Relaxed surfaces of PrNdW2N6 (P21/m)

Miller indices refer to the conventional cell with roughly a = 15.2 Å, b = 3.7 Å, c = 5.6 Å, beta = 90.1°. A slab's termination, or an adsorbate's site, needn't be the most stable one. Unless it was free, the lattice is the bulk crystal's, which may come from another functional.

A (100) slab (12 N, 2 Nd, 2 Pr and 4 W atoms), relaxed in r2SCAN:
20
Lattice="3.8266 0 0 0 5.7981 0 0 0 28.6479" pbc="T T F"
N 0.957 2.862 7.674
W 2.87 3.061 8.276
N 2.87 4.561 9.269
N 2.87 1.839 9.624
Pr 0.957 0.36 9.692
Nd 2.87 3.305 11.557
N 0.957 4.724 11.626
N 0.957 1.689 12.108
W 0.957 0.141 13.024
N 2.87 5.486 13.521
N 0.957 0.271 15.127
W 2.87 5.617 15.624
N 2.87 4.069 16.54
N 2.87 1.033 17.022
Nd 0.957 2.452 17.09
N 0.957 3.918 19.024
Pr 2.87 5.398 18.956
N 0.957 1.197 19.379
W 0.957 2.696 20.372
N 2.87 2.896 20.974

A (100) slab (12 N, 2 Nd, 2 Pr and 4 W atoms), relaxed in r2SCAN:
20
Lattice="3.8266 0 0 0 5.7981 0 0 0 28.6507" pbc="T T F"
N 0.957 0.014 7.682
W 2.87 5.595 8.277
N 2.87 4.074 9.243
N 2.87 1.017 9.631
Nd 0.957 2.468 9.681
N 0.957 3.856 11.604
Pr 2.87 5.307 11.573
N 0.957 1.11 12.145
W 0.957 2.672 13.027
N 2.87 3.143 13.518
N 0.957 2.573 15.133
W 2.87 3.045 15.624
N 2.87 4.606 16.506
N 2.87 1.861 17.047
Pr 0.957 0.41 17.078
Nd 2.87 3.249 18.97
N 0.957 4.7 19.019
N 0.957 1.642 19.408
W 0.957 0.122 20.373
N 2.87 5.703 20.969
